Relaxed surfaces of Na3Nb4O8 (P-6m2)

Miller indices refer to the conventional cell with roughly a = 5.9 Å, c = 17.5 Å. A slab's termination, or an adsorbate's site, needn't be the most stable one. Unless it was free, the lattice is the bulk crystal's, which may come from another functional.

A (0001) slab (18 Na, 24 Nb and 48 O atoms), relaxed in r2SCAN:
90
Lattice="5.9244 0 0 0 10.2614 0 0 0 32.3446" pbc="T T F"
Na 0 0.001 7.659
O 0 1.672 9.226
O 1.474 4.264 9.249
O 4.451 4.264 9.249
O 2.962 6.85 9.247
O 1.451 9.427 9.226
O 4.473 9.427 9.226
O 2.962 1.696 9.264
O 0 6.852 9.255
Nb 1.497 0.856 10.441
Nb 4.427 0.856 10.441
Nb 0 3.413 10.396
Nb 2.962 3.434 10.401
Nb 1.489 5.993 10.398
Nb 4.435 5.993 10.398
Nb 0 8.53 10.437
Nb 2.962 8.559 10.406
O 0 1.715 11.728
O 2.962 1.722 11.741
O 1.477 4.275 11.714
O 4.447 4.275 11.714
O 0 6.828 11.727
O 2.962 6.843 11.718
O 1.483 9.404 11.731
O 4.442 9.404 11.731
Na 0 0.001 13.292
Na 1.48 2.572 13.29
Na 4.445 2.572 13.29
Na 0 5.128 13.282
Na 2.962 5.13 13.279
Na 1.483 7.692 13.287
Na 4.441 7.692 13.287
Na 2.962 10.259 13.295
O 1.481 0.856 14.877
O 4.444 0.856 14.877
O 0 3.421 14.877
O 2.962 3.421 14.877
O 1.482 5.985 14.875
O 4.443 5.985 14.875
O 0 8.551 14.875
O 2.962 8.551 14.875
Nb 0 1.71 16.173
Nb 2.962 1.71 16.173
Nb 1.481 4.276 16.173
Nb 4.443 4.276 16.173
Nb 0 6.841 16.171
Nb 2.962 6.841 16.171
Nb 1.481 9.406 16.172
Nb 4.443 9.406 16.172
O 1.481 0.854 17.47
O 4.444 0.854 17.47
O 0 3.42 17.469
O 2.962 3.42 17.47
O 1.481 5.987 17.468
O 4.443 5.987 17.468
O 0 8.552 17.468
O 2.962 8.551 17.468
Na 0 5.129 19.05
Na 0 -0.001 19.065
Na 1.479 2.561 19.058
Na 4.446 2.561 19.058
Na 2.962 5.132 19.053
Na 1.483 7.703 19.055
Na 4.442 7.703 19.055
Na 2.962 10.259 19.063
O 0 1.713 20.627
O 2.962 1.698 20.618
O 1.479 4.273 20.614
O 4.445 4.273 20.614
O 2.962 6.845 20.617
O 0 6.853 20.604
O 1.485 9.406 20.631
O 4.44 9.406 20.631
Nb 1.473 0.863 21.947
Nb 4.452 0.863 21.947
Nb 0 3.428 21.939
Nb 2.962 3.4 21.907
Nb 1.465 5.987 21.903
Nb 4.459 5.987 21.903
Nb 2.962 8.544 21.949
Nb 0 8.565 21.944
O 0 1.72 23.098
O 2.962 1.721 23.09
O 1.511 4.297 23.119
O 4.413 4.297 23.119
O 0 6.827 23.08
O 2.962 6.802 23.118
O 1.488 9.395 23.095
O 4.436 9.395 23.095
Na 2.962 5.132 24.685

A (10-10) slab (18 Na, 24 Nb and 48 O atoms), relaxed in r2SCAN with the first 45 atoms held:
90
Lattice="5.9244 0 0 0 17.5246 0 0 0 25.9448" pbc="T T F"
Nb 1.474 3.014 10.827
Nb 4.45 3.014 10.827
O 1.482 7.465 10.831
O 4.443 7.465 10.831
O 1.482 10.059 10.831
O 4.443 10.059 10.831
Nb 1.474 14.511 10.827
Nb 4.45 14.511 10.827
Na 2.962 0 11.686
Na 0 5.879 11.69
Na 2.962 5.876 11.686
Na 0 11.645 11.69
Na 2.962 11.649 11.686
O 1.511 1.824 12.524
O 4.413 1.824 12.524
O 1.477 4.309 12.543
O 4.447 4.309 12.543
Nb 1.481 8.762 12.541
Nb 4.443 8.762 12.541
O 1.477 13.215 12.543
O 4.447 13.215 12.543
O 1.511 15.701 12.524
O 4.413 15.701 12.524
Nb 0 2.979 13.396
Nb 2.962 3.014 13.404
O 0 7.466 13.396
O 2.962 7.465 13.396
O 0 10.059 13.396
O 2.962 10.059 13.396
Nb 0 14.546 13.396
Nb 2.962 14.511 13.404
Na 1.477 5.879 14.249
Na 4.447 5.879 14.249
Na 1.477 11.645 14.249
Na 4.447 11.645 14.249
O 0 1.824 15.141
O 2.962 1.865 15.106
O 0 4.309 15.102
O 2.962 4.329 15.106
Nb 0 8.762 15.107
Nb 2.962 8.762 15.106
O 0 13.215 15.102
O 2.962 13.195 15.106
O 0 15.701 15.141
O 2.962 15.66 15.106
Nb 1.481 8.762 7.557
Nb 4.444 8.762 7.557
O 0 7.458 8.265
O 2.962 7.457 8.266
O 0 10.066 8.265
O 2.962 10.068 8.266
Na 1.481 5.732 9.006
Na 4.444 5.732 9.006
Na 1.481 11.793 9.006
Na 4.444 11.793 9.006
Nb 0 8.762 10.009
Nb 2.962 8.762 10.009
O 2.962 4.331 10.095
O 0 4.372 10.098
O 0 13.153 10.098
O 2.962 13.194 10.095
O 0 1.933 10.156
O 2.962 1.873 10.238
O 0 15.592 10.156
O 2.962 15.652 10.238
Nb 1.484 3.036 15.922
Nb 4.44 3.036 15.922
O 1.481 7.478 15.87
O 4.444 7.478 15.87
O 1.481 10.047 15.87
O 4.444 10.047 15.87
Nb 1.484 14.489 15.922
Nb 4.44 14.489 15.922
Na 0 0 16.586
Na 0 6.013 16.903
Na 2.962 6.017 16.909
Na 0 11.511 16.903
Na 2.962 11.507 16.909
O 1.453 1.81 17.708
O 4.471 1.81 17.708
O 1.488 4.356 17.729
O 4.437 4.356 17.729
O 1.488 13.169 17.729
O 4.437 13.169 17.729
O 1.453 15.714 17.708
O 4.471 15.714 17.708
Nb 2.962 3.021 18.372
Nb 0 3.054 18.393
Nb 0 14.47 18.393
Nb 2.962 14.503 18.372

A (20-21) slab (45 Na, 60 Nb and 120 O atoms), relaxed in r2SCAN with the first 110 atoms held:
225
Lattice="5.9244 0 0 2.9622 35.4227 0 0 0 29.1984" pbc="T T F"
Nb 1.474 13.739 11.623
Nb 4.45 13.739 11.623
Nb 5.924 31.449 11.635
Nb 2.962 31.484 11.632
O 1.477 3.397 11.844
O 4.447 3.397 11.844
O 2.962 21.109 11.837
O 5.924 21.128 11.845
Na 2.962 10.783 12.059
Na 5.924 10.779 12.063
Na 4.44 28.491 12.056
Na 7.409 28.491 12.056
Nb 2.962 1.99 12.508
Nb 5.924 1.957 12.495
Nb 1.481 7.803 12.487
Nb 4.443 7.803 12.487
Nb 4.45 19.703 12.496
Nb 7.398 19.703 12.496
Nb 2.962 25.514 12.487
Nb 5.924 25.514 12.487
Na 2.962 16.597 12.91
O 2.962 6.396 13.145
O 5.924 6.396 13.145
O 1.477 12.209 13.134
O 4.447 12.209 13.134
O 4.443 24.107 13.145
O 7.406 24.107 13.145
O 2.962 29.921 13.127
O 5.924 29.9 13.129
O 2.962 8.962 13.52
O 5.924 8.962 13.521
O 1.511 14.671 13.475
O 4.413 14.671 13.475
O 4.443 26.674 13.521
O 7.406 26.674 13.521
O 5.924 32.339 13.486
O 2.962 32.375 13.526
Na 1.477 4.703 13.759
Na 4.447 4.703 13.759
Na 2.962 22.411 13.761
Na 5.924 22.413 13.766
O 2.962 0.607 14.026
O 4.413 18.28 14.003
O 7.435 18.28 14.003
O 5.924 0.561 14.054
Nb 2.962 13.366 14.174
Nb 5.924 13.401 14.171
Nb 4.45 31.079 14.161
Nb 7.398 31.079 14.161
O 2.962 3.045 14.383
O 5.924 3.026 14.376
O 4.447 20.736 14.382
O 7.402 20.736 14.382
Na 1.477 10.408 14.594
Na 4.447 10.408 14.594
Na 2.962 28.123 14.597
Na 5.924 28.118 14.601
Nb 1.488 1.62 15.034
Nb 4.436 1.62 15.034
Nb 2.962 7.431 15.025
Nb 5.924 7.431 15.025
Nb 2.962 19.329 15.047
Nb 5.924 19.296 15.033
Nb 4.443 25.143 15.025
Nb 7.406 25.143 15.025
Na 2.962 33.936 15.448
O 1.481 6.024 15.684
O 4.444 6.024 15.684
O 2.962 11.817 15.667
O 5.924 11.838 15.665
O 2.962 23.736 15.683
O 5.924 23.736 15.683
O 4.447 29.548 15.672
O 7.402 29.548 15.672
O 2.962 14.256 16.024
O 4.413 32.011 16.013
O 7.435 32.011 16.013
O 1.481 8.591 16.059
O 4.444 8.591 16.059
O 5.924 14.292 16.064
O 2.962 26.302 16.059
O 5.924 26.302 16.059
Na 2.962 4.331 16.304
Na 5.924 4.328 16.299
Na 4.447 22.043 16.298
Na 7.402 22.043 16.298
O 1.451 0.197 16.541
O 4.473 0.197 16.541
O 2.962 17.946 16.564
O 5.924 17.901 16.592
Nb 1.488 12.996 16.7
Nb 4.436 12.996 16.7
Nb 2.962 30.706 16.712
Nb 5.924 30.741 16.709
O 1.485 2.653 16.921
O 4.439 2.653 16.921
O 2.962 20.385 16.921
O 5.924 20.366 16.914
Na 2.962 10.035 17.139
Na 5.924 10.04 17.135
Na 4.447 27.748 17.133
Na 7.402 27.748 17.133
Nb 2.962 1.214 17.572
Nb 5.924 1.247 17.585
Nb 1.481 7.06 17.563
Nb 4.444 7.06 17.563
Nb 4.436 18.96 17.573
Nb 7.413 18.96 17.573
Nb 2.962 24.771 17.563
Nb 5.924 24.771 17.564
Nb 1.48 8.532 7.551
Nb 4.444 8.532 7.551
Nb 2.962 26.258 7.554
Nb 5.924 26.258 7.553
O 2.962 7.132 8.061
O 5.924 7.134 8.061
O 4.443 24.86 8.059
O 7.406 24.86 8.059
O 2.962 9.719 8.446
O 5.924 9.718 8.446
Na 1.487 5.339 8.544
Na 4.437 5.339 8.544
Na 2.962 23.043 8.53
Na 5.924 23.046 8.534
O 4.443 27.444 8.451
O 7.405 27.444 8.451
O 5.924 1.395 8.956
O 4.44 19.072 9.089
O 7.409 19.072 9.089
O 2.962 1.262 9.254
O 2.962 3.727 9.397
O 5.924 3.818 9.382
Na 1.48 11.328 9.416
Na 4.444 11.328 9.416
O 4.442 21.5 9.386
O 7.407 21.5 9.386
Na 2.962 29.047 9.432
Na 5.924 29.043 9.437
Nb 1.423 2.336 9.871
Nb 4.501 2.336 9.871
Nb 2.962 20.051 9.88
Nb 5.924 20.053 9.867
Nb 2.962 8.173 9.976
Nb 5.924 8.172 9.976
Nb 4.443 25.89 9.977
Nb 7.406 25.89 9.977
O 1.482 6.783 10.604
O 4.442 6.783 10.604
O 2.962 24.503 10.602
O 5.924 24.503 10.602
O 2.962 12.543 10.709
O 5.924 12.499 10.705
O 4.433 30.262 10.715
O 7.415 30.262 10.715
Na 5.924 34.581 10.848
O 1.482 9.315 10.979
O 4.442 9.315 10.979
O 2.962 27.032 10.981
O 5.924 27.033 10.981
O 5.924 14.903 11.12
O 4.471 32.689 11.143
O 7.378 32.689 11.143
Na 2.962 5.065 11.206
Na 5.924 5.074 11.223
O 2.962 14.954 11.221
Na 4.443 22.787 11.207
Na 7.406 22.787 11.207
O 1.525 0.972 11.431
O 4.399 0.972 11.431
O 2.962 18.685 11.479
O 5.924 18.728 11.451
Na 5.924 15.835 17.81
O 2.962 5.68 18.132
O 5.924 5.679 18.131
O 4.444 23.387 18.135
O 7.405 23.387 18.135
O 1.486 11.459 18.223
O 4.439 11.459 18.223
O 2.962 29.144 18.214
O 5.924 29.162 18.208
O 2.962 8.22 18.508
O 5.924 8.222 18.506
O 4.444 25.932 18.507
O 7.405 25.932 18.507
O 1.457 13.938 18.568
O 4.467 13.938 18.568
O 2.962 31.604 18.581
O 5.924 31.627 18.59
Na 1.488 4.1 18.924
Na 4.437 4.1 18.924
Na 2.962 21.784 18.946
Na 5.924 21.78 18.937
Nb 2.962 12.648 19.202
Nb 5.924 12.618 19.209
O 4.471 17.492 19.16
O 7.377 17.492 19.16
Nb 4.437 30.311 19.203
Nb 7.411 30.311 19.203
O 2.962 35.279 19.264
O 5.924 35.244 19.356
O 2.962 2.342 19.522
O 5.924 2.38 19.505
O 4.436 20 19.55
O 7.413 20 19.55
Na 1.482 9.513 19.74
Na 4.442 9.513 19.74
Na 5.924 27.229 19.743
Na 2.962 27.222 19.751
Nb 1.451 1.006 20.045
Nb 4.474 1.006 20.045
Nb 2.962 18.586 19.984
Nb 5.924 18.619 20.009
Na 5.924 33.111 20.184
O 2.962 11.045 20.801
O 5.924 11.037 20.814
O 4.436 28.765 20.809
O 7.413 28.765 20.809
O 4.475 31.303 21.139
O 7.374 31.303 21.139
O 2.962 13.527 21.196
O 5.924 13.521 21.203
Nb 1.485 12.242 21.64
Nb 4.44 12.242 21.64
Nb 2.962 29.997 21.631
Nb 5.924 29.959 21.648

A (10-11) slab (27 Na, 36 Nb and 72 O atoms), relaxed in r2SCAN with the first 57 atoms held:
135
Lattice="5.9244 0 0 2.9622 18.2602 0 0 0 29.5888" pbc="T T F"
O 5.924 14.068 11.816
O 2.962 14.098 11.861
Nb 1.481 6.727 12.34
Nb 4.443 6.727 12.34
Na 2.962 9.738 12.331
Na 5.924 9.733 12.334
Nb 4.45 12.726 12.31
Nb 7.398 12.726 12.31
O 2.962 5.243 12.796
O 5.924 5.243 12.797
O 2.962 17.598 12.886
O 5.924 17.647 12.864
Na 1.477 3.481 13.17
Na 4.447 3.481 13.17
O 5.924 1.734 13.547
O 2.962 7.732 13.525
O 5.924 7.731 13.525
O 2.962 1.752 13.557
O 4.447 11 13.594
O 7.402 11 13.594
Nb 1.488 0.25 14.004
Nb 4.436 0.25 14.004
Na 2.962 15.377 13.982
O 4.413 13.391 14.274
O 7.435 13.391 14.274
Nb 2.962 6.007 14.802
Nb 5.924 6.007 14.803
Na 1.477 9.014 14.79
Na 4.447 9.014 14.79
Nb 2.962 12.002 14.784
Nb 5.924 12.038 14.786
O 1.481 4.522 15.259
O 4.444 4.522 15.259
O 4.413 16.892 15.298
O 7.435 16.892 15.298
Na 2.962 2.758 15.638
Na 5.924 2.756 15.633
O 1.485 1.012 16.015
O 4.439 1.012 16.015
O 1.481 7.011 15.988
O 4.444 7.011 15.988
O 2.962 10.261 16.048
O 5.924 10.282 16.049
Nb 2.962 17.786 16.478
Nb 5.924 17.755 16.46
O 2.962 12.626 16.74
O 5.924 12.656 16.785
Nb 4.436 11.285 17.234
Nb 7.413 11.285 17.234
Nb 1.481 5.286 17.264
Nb 4.444 5.286 17.264
Na 2.962 8.292 17.258
Na 5.924 8.296 17.255
O 2.962 3.801 17.721
O 5.924 3.801 17.72
O 2.962 16.206 17.788
O 5.924 16.156 17.81
Na 2.962 11.8 7.253
Nb 1.466 8.071 7.521
Nb 4.458 8.071 7.521
O 2.962 6.624 7.851
O 5.924 6.619 7.86
O 5.924 0.83 7.97
Na 1.49 4.786 8.085
Na 4.434 4.786 8.085
O 2.962 0.647 8.263
O 2.962 9.141 8.561
O 5.924 9.103 8.562
O 2.962 3.081 8.71
O 5.924 3.179 8.718
O 4.39 12.53 8.798
O 7.459 12.53 8.798
Nb 1.42 1.642 9.004
Nb 4.504 1.642 9.004
O 4.487 14.851 9.54
O 7.362 14.851 9.54
Na 5.924 16.719 9.484
Na 4.457 10.526 9.753
Na 7.391 10.526 9.753
Nb 5.924 13.506 9.796
Nb 2.962 13.623 9.843
Nb 2.962 7.422 9.884
Nb 5.924 7.405 9.903
O 1.482 5.959 10.344
O 4.442 5.959 10.344
O 1.53 0.104 10.385
O 4.395 0.104 10.385
Na 2.962 4.182 10.681
Na 5.924 4.183 10.708
O 1.479 8.434 11.045
O 4.445 8.434 11.045
O 1.502 2.436 11.077
O 4.422 2.436 11.077
O 5.924 11.728 11.112
O 2.962 11.758 11.135
Nb 5.924 0.96 11.542
Nb 2.962 0.96 11.615
Na 1.48 2.039 18.094
Na 4.444 2.039 18.094
O 2.962 6.263 18.449
O 2.962 0.297 18.484
O 5.924 0.313 18.499
O 5.924 6.263 18.46
O 4.438 9.556 18.548
O 7.41 9.556 18.548
Na 5.924 13.954 18.716
Nb 4.44 17.095 18.899
Nb 7.409 17.095 18.899
O 4.462 11.98 19.202
O 7.386 11.98 19.202
Nb 2.962 4.521 19.723
Nb 2.962 10.616 19.684
Nb 5.924 10.602 19.676
Nb 5.924 4.539 19.755
Na 1.448 7.524 19.817
Na 4.476 7.524 19.817
O 1.477 3.081 20.096
O 4.448 3.081 20.096
O 4.472 15.411 20.257
O 7.377 15.411 20.257
Na 2.962 1.4 20.684
Na 5.924 1.403 20.696
O 1.516 5.517 20.789
O 4.408 5.517 20.789
O 4.437 17.827 21.017
O 7.412 17.827 21.017
O 2.962 8.834 21.121
O 5.924 8.881 21.085
Nb 2.962 16.365 21.236
Nb 5.924 16.393 21.268
O 5.924 11.299 21.729
O 2.962 11.269 21.77
Nb 4.461 9.961 22.068
Nb 7.388 9.961 22.068
Na 2.962 6.467 22.236

A (20-21) slab (45 Na, 60 Nb and 120 O atoms), relaxed in r2SCAN with the first 119 atoms held:
225
Lattice="5.9244 0 0 2.9622 35.4227 0 0 0 30.0714" pbc="T T F"
Nb 1.474 13.739 11.623
Nb 4.45 13.739 11.623
Nb 5.924 31.449 11.635
Nb 2.962 31.484 11.632
O 1.477 3.397 11.844
O 4.447 3.397 11.844
O 2.962 21.109 11.837
O 5.924 21.128 11.845
Na 2.962 10.783 12.059
Na 5.924 10.779 12.063
Na 4.44 28.491 12.056
Na 7.409 28.491 12.056
Nb 2.962 1.99 12.508
Nb 5.924 1.957 12.495
Nb 1.481 7.803 12.487
Nb 4.443 7.803 12.487
Nb 4.45 19.703 12.496
Nb 7.398 19.703 12.496
Nb 2.962 25.514 12.487
Nb 5.924 25.514 12.487
Na 2.962 16.597 12.91
O 2.962 6.396 13.145
O 5.924 6.396 13.145
O 1.477 12.209 13.134
O 4.447 12.209 13.134
O 4.443 24.107 13.145
O 7.406 24.107 13.145
O 2.962 29.921 13.127
O 5.924 29.9 13.129
O 2.962 8.962 13.52
O 5.924 8.962 13.521
O 1.511 14.671 13.475
O 4.413 14.671 13.475
O 4.443 26.674 13.521
O 7.406 26.674 13.521
O 5.924 32.339 13.486
O 2.962 32.375 13.526
Na 1.477 4.703 13.759
Na 4.447 4.703 13.759
Na 2.962 22.411 13.761
Na 5.924 22.413 13.766
O 2.962 0.607 14.026
O 4.413 18.28 14.003
O 7.435 18.28 14.003
O 5.924 0.561 14.054
Nb 2.962 13.366 14.174
Nb 5.924 13.401 14.171
Nb 4.45 31.079 14.161
Nb 7.398 31.079 14.161
O 2.962 3.045 14.383
O 5.924 3.026 14.376
O 4.447 20.736 14.382
O 7.402 20.736 14.382
Na 1.477 10.408 14.594
Na 4.447 10.408 14.594
Na 2.962 28.123 14.597
Na 5.924 28.118 14.601
Nb 1.488 1.62 15.034
Nb 4.436 1.62 15.034
Nb 2.962 7.431 15.025
Nb 5.924 7.431 15.025
Nb 2.962 19.329 15.047
Nb 5.924 19.296 15.033
Nb 4.443 25.143 15.025
Nb 7.406 25.143 15.025
Na 2.962 33.936 15.448
O 1.481 6.024 15.684
O 4.444 6.024 15.684
O 2.962 11.817 15.667
O 5.924 11.838 15.665
O 2.962 23.736 15.683
O 5.924 23.736 15.683
O 4.447 29.548 15.672
O 7.402 29.548 15.672
O 2.962 14.256 16.024
O 4.413 32.011 16.013
O 7.435 32.011 16.013
O 1.481 8.591 16.059
O 4.444 8.591 16.059
O 5.924 14.292 16.064
O 2.962 26.302 16.059
O 5.924 26.302 16.059
Na 2.962 4.331 16.304
Na 5.924 4.328 16.299
Na 4.447 22.043 16.298
Na 7.402 22.043 16.298
O 1.451 0.197 16.541
O 4.473 0.197 16.541
O 2.962 17.946 16.564
O 5.924 17.901 16.592
Nb 1.488 12.996 16.7
Nb 4.436 12.996 16.7
Nb 2.962 30.706 16.712
Nb 5.924 30.741 16.709
O 1.485 2.653 16.921
O 4.439 2.653 16.921
O 2.962 20.385 16.921
O 5.924 20.366 16.914
Na 2.962 10.035 17.139
Na 5.924 10.04 17.135
Na 4.447 27.748 17.133
Na 7.402 27.748 17.133
Nb 2.962 1.214 17.572
Nb 5.924 1.247 17.585
Nb 1.481 7.06 17.563
Nb 4.444 7.06 17.563
Nb 4.436 18.96 17.573
Nb 7.413 18.96 17.573
Nb 2.962 24.771 17.563
Nb 5.924 24.771 17.564
Na 5.924 15.853 17.986
O 2.962 5.653 18.222
O 5.924 5.653 18.221
O 1.485 11.465 18.211
O 4.439 11.465 18.211
O 4.444 23.364 18.222
O 7.405 23.364 18.222
O 2.962 29.157 18.205
O 5.924 29.178 18.204
Nb 1.481 8.53 7.553
Nb 4.444 8.53 7.553
O 2.962 7.129 8.065
O 5.924 7.132 8.064
O 2.962 9.718 8.449
O 5.924 9.716 8.448
Na 1.487 5.337 8.544
Na 4.437 5.337 8.544
O 5.924 1.388 8.965
O 2.962 1.258 9.26
O 2.962 3.725 9.397
O 5.924 3.814 9.381
Na 1.48 11.32 9.424
Na 4.444 11.32 9.424
Na 2.962 29.125 9.426
Na 5.924 29.114 9.438
Nb 1.424 2.336 9.874
Nb 4.501 2.336 9.874
Nb 2.962 8.171 9.976
Nb 5.924 8.171 9.976
Nb 4.443 25.882 10.043
Nb 7.406 25.882 10.043
O 1.482 6.781 10.606
O 4.442 6.781 10.606
O 2.962 24.489 10.555
O 5.924 24.49 10.555
O 2.962 12.541 10.709
O 5.924 12.498 10.705
O 4.434 30.255 10.698
O 7.415 30.255 10.698
Na 5.924 34.579 10.864
O 1.482 9.314 10.98
O 4.442 9.314 10.98
Na 4.444 22.655 11.031
Na 7.405 22.655 11.031
O 2.962 27.064 10.974
O 5.924 27.066 10.975
O 5.924 14.903 11.112
O 4.471 32.688 11.138
O 7.378 32.688 11.138
Na 2.962 5.064 11.205
Na 5.924 5.073 11.222
O 2.962 14.954 11.211
O 1.526 0.971 11.44
O 4.398 0.971 11.44
O 5.924 18.693 11.729
O 2.962 18.645 11.774
O 1.457 13.963 18.542
O 4.467 13.963 18.542
O 4.444 25.94 18.493
O 7.405 25.94 18.493
O 2.962 8.177 18.612
O 5.924 8.177 18.612
O 2.962 31.603 18.585
O 5.924 31.635 18.614
Na 1.484 3.945 18.835
Na 4.44 3.945 18.835
Na 2.962 21.782 18.983
Na 5.924 21.777 18.972
O 5.924 35.227 19.136
O 2.962 35.266 19.117
Nb 2.962 12.689 19.192
Nb 5.924 12.656 19.198
O 4.473 17.487 19.158
O 7.376 17.487 19.158
Nb 4.439 30.32 19.203
Nb 7.41 30.32 19.203
O 2.962 2.274 19.47
O 5.924 2.293 19.481
O 4.435 19.996 19.55
O 7.414 19.996 19.55
Na 2.962 27.219 19.744
Na 5.924 27.224 19.739
Na 1.483 9.61 19.93
Na 4.442 9.61 19.93
Nb 2.962 18.583 19.986
Nb 5.924 18.62 20.014
Nb 1.477 0.886 20.083
Nb 4.447 0.886 20.083
Nb 2.962 6.625 20.146
Nb 5.924 6.624 20.146
Na 5.924 33.218 20.297
O 1.482 5.228 20.667
O 4.443 5.228 20.667
O 2.962 11.2 20.842
O 4.437 28.747 20.801
O 7.412 28.747 20.801
O 5.924 11.19 20.859
O 1.481 7.681 20.966
O 4.443 7.681 20.966
O 2.962 13.676 21.145
O 5.924 13.671 21.148
O 4.472 31.262 21.162
O 7.377 31.262 21.162
Na 2.962 3.675 21.522
Na 5.924 3.679 21.53
Nb 1.484 12.41 21.635
Nb 4.44 12.41 21.635
Nb 5.924 29.933 21.646
Nb 2.962 29.97 21.63
O 4.472 34.821 21.665
O 7.376 34.821 21.665
O 1.474 1.902 22.076
O 4.45 1.902 22.076
Nb 2.962 0.521 22.529
Nb 5.924 0.49 22.501

A (10-11) slab (27 Na, 36 Nb and 72 O atoms), relaxed in r2SCAN with the first 57 atoms held:
135
Lattice="5.9244 0 0 2.9622 18.2602 0 0 0 29.5717" pbc="T T F"
O 5.924 14.068 11.82
O 2.962 14.098 11.864
Nb 1.481 6.727 12.343
Nb 4.443 6.727 12.343
Na 2.962 9.738 12.334
Na 5.924 9.733 12.337
Nb 4.45 12.726 12.314
Nb 7.398 12.726 12.314
O 2.962 5.243 12.799
O 5.924 5.243 12.8
O 2.962 17.598 12.889
O 5.924 17.647 12.868
Na 1.477 3.481 13.173
Na 4.447 3.481 13.173
O 2.962 7.732 13.528
O 5.924 7.731 13.529
O 5.924 1.734 13.55
O 2.962 1.752 13.56
O 4.447 11 13.597
O 7.402 11 13.597
Nb 1.488 0.25 14.007
Nb 4.436 0.25 14.007
Na 2.962 15.377 13.985
O 4.413 13.391 14.277
O 7.435 13.391 14.277
Nb 2.962 6.007 14.806
Nb 5.924 6.007 14.806
Na 1.477 9.014 14.793
Na 4.447 9.014 14.793
Nb 2.962 12.002 14.787
Nb 5.924 12.038 14.789
O 1.481 4.522 15.262
O 4.444 4.522 15.262
O 4.413 16.892 15.301
O 7.435 16.892 15.301
Na 2.962 2.758 15.641
Na 5.924 2.756 15.636
O 1.485 1.012 16.019
O 4.439 1.012 16.019
O 1.481 7.011 15.991
O 4.444 7.011 15.991
O 2.962 10.261 16.051
O 5.924 10.282 16.052
Nb 2.962 17.786 16.481
Nb 5.924 17.755 16.463
O 2.962 12.626 16.744
O 5.924 12.656 16.788
Nb 4.436 11.285 17.238
Nb 7.413 11.285 17.238
Nb 1.481 5.286 17.267
Nb 4.444 5.286 17.267
Na 2.962 8.292 17.261
Na 5.924 8.296 17.258
O 2.962 3.801 17.724
O 5.924 3.801 17.723
O 2.962 16.206 17.792
O 5.924 16.156 17.813
Na 2.962 11.446 7.352
Na 5.924 11.421 7.361
Nb 1.482 8.146 7.533
Nb 4.443 8.146 7.533
O 2.962 6.684 7.842
O 5.924 6.687 7.84
O 5.924 0.847 7.973
Na 1.486 4.836 8.092
Na 4.438 4.836 8.092
O 2.962 0.664 8.267
O 2.962 9.186 8.627
O 5.924 9.188 8.628
O 2.962 3.099 8.712
O 5.924 3.197 8.721
O 4.434 12.427 8.754
O 7.415 12.427 8.754
Nb 1.42 1.66 9.006
Nb 4.504 1.66 9.006
O 4.475 14.783 9.516
O 7.374 14.783 9.516
Na 5.924 16.696 9.514
Nb 2.962 13.544 9.834
Nb 5.924 13.476 9.826
Nb 2.962 7.433 9.901
Nb 5.924 7.434 9.9
Na 4.436 10.479 9.883
Na 7.413 10.479 9.883
O 1.482 5.969 10.336
O 4.443 5.969 10.336
O 1.531 0.11 10.384
O 4.394 0.11 10.384
Na 2.962 4.195 10.683
Na 5.924 4.199 10.711
O 1.503 2.44 11.081
O 4.422 2.44 11.081
O 1.482 8.444 11.073
O 4.443 8.444 11.073
O 2.962 11.745 11.136
O 5.924 11.716 11.134
Nb 5.924 0.964 11.543
Nb 2.962 0.963 11.617
Na 1.484 2.031 18.095
Na 4.44 2.031 18.095
O 2.962 0.29 18.491
O 5.924 0.308 18.505
O 2.962 6.249 18.461
O 5.924 6.25 18.461
O 4.439 9.577 18.58
O 7.41 9.577 18.58
Na 5.924 13.965 18.698
Nb 4.44 17.091 18.902
Nb 7.409 17.091 18.902
O 4.468 12.01 19.193
O 7.381 12.01 19.193
Nb 5.924 10.639 19.684
Nb 2.962 10.672 19.68
Nb 2.962 4.503 19.765
Nb 5.924 4.503 19.765
Na 1.482 7.506 19.993
Na 4.442 7.506 19.993
O 1.482 3.049 20.09
O 4.443 3.049 20.09
O 4.472 15.399 20.251
O 7.377 15.399 20.251
Na 2.962 1.389 20.722
Na 5.924 1.391 20.729
O 1.481 5.439 20.723
O 4.444 5.439 20.723
O 4.436 17.809 21.025
O 7.412 17.809 21.025
O 2.962 8.978 21.116
O 5.924 8.967 21.135
Nb 2.962 16.347 21.233
Nb 5.924 16.376 21.266
O 2.962 11.396 21.741
O 5.924 11.387 21.746
Nb 4.438 10.074 22.066
Nb 7.41 10.074 22.066
